Relaxed structures: F-43m GaP(110) on F-43m SiGe(110)

1 cell of GaP(110) on 1 of SiGe(110), with [1-10] along [1-10]; the film is strained by +1.8% and +1.8% in the plane and −0.8% along its normal. The learned potential PET-MAD placed the film on the substrate, for up to three pairs of terminations. DFT then relaxed up to 6 Å on each side of the interface, with the rest of the substrate held and the rest of the film rigid, and the same atoms of each slab alone.

The interface (10 Ga, 12 Ge, 2 H, 10 P and 12 Si atoms), relaxed in r2SCAN+rVV10:
46
Lattice="3.9106 0 0 0 5.5305 0 0 0 56" pbc="T T F"
H 1.962 3.64 7.027
H 0.014 0.519 7.057
Si 0.007 1.399 8.265
Ge 1.963 2.748 8.28
Ge 0.007 0.002 10.2
Si 1.961 4.153 10.199
Si 0.003 1.384 12.152
Ge 1.959 2.767 12.154
Ge 0 0 14.108
Si 1.955 4.148 14.108
Si 0 1.383 16.063
Ge 1.955 2.765 16.063
Ge 0 0 18.019
Si 1.955 4.148 18.019
Si 0 1.383 19.974
Ge 1.955 2.765 19.974
Ge 0 0 21.929
Si 1.955 4.148 21.929
Si 0 1.383 23.885
Ge 1.955 2.765 23.885
Si 1.952 4.146 25.85
Ge 3.908 5.529 25.83
Si 3.906 1.376 27.78
Ge 1.95 2.762 27.816
Ge 3.904 0.045 29.755
Si 1.949 4.19 29.756
Ga 3.902 1.571 31.653
P 1.947 2.957 31.677
P 3.9 0.23 33.597
Ga 1.945 4.402 33.571
Ga 3.899 1.627 35.495
P 1.943 2.991 35.478
P 3.899 0.223 37.397
Ga 1.942 4.387 37.396
Ga 3.897 1.622 39.303
P 1.943 2.989 39.304
P 3.899 0.223 41.211
Ga 1.942 4.387 41.21
Ga 3.897 1.622 43.117
P 1.943 2.989 43.118
P 3.902 0.246 45.035
Ga 1.947 4.402 45.001
P 1.949 2.986 46.921
Ga 3.905 1.627 46.992
Ga 1.944 4.771 48.42
P 3.901 0.367 49.007

The strained slab of F-43m GaP(110) alone (10 Ga and 10 P atoms), relaxed in r2SCAN+rVV10:
20
Lattice="3.9106 0 0 0 5.5305 0 0 0 30.72" pbc="T T F"
P 1.939 3.138 6.609
Ga 3.893 2.012 7.196
Ga 1.943 4.399 8.625
P 3.897 0.228 8.697
Ga 3.893 1.644 10.616
P 1.938 3.018 10.583
P 3.891 0.231 12.5
Ga 1.934 4.395 12.5
Ga 3.89 1.63 14.407
P 1.935 2.996 14.407
P 3.891 0.231 16.314
Ga 1.934 4.395 16.314
Ga 3.89 1.63 18.221
P 1.935 2.996 18.221
P 3.894 0.254 20.139
Ga 1.939 4.41 20.105
P 1.941 2.994 22.024
Ga 3.897 1.635 22.096
Ga 1.936 4.779 23.524
P 3.893 0.375 24.111
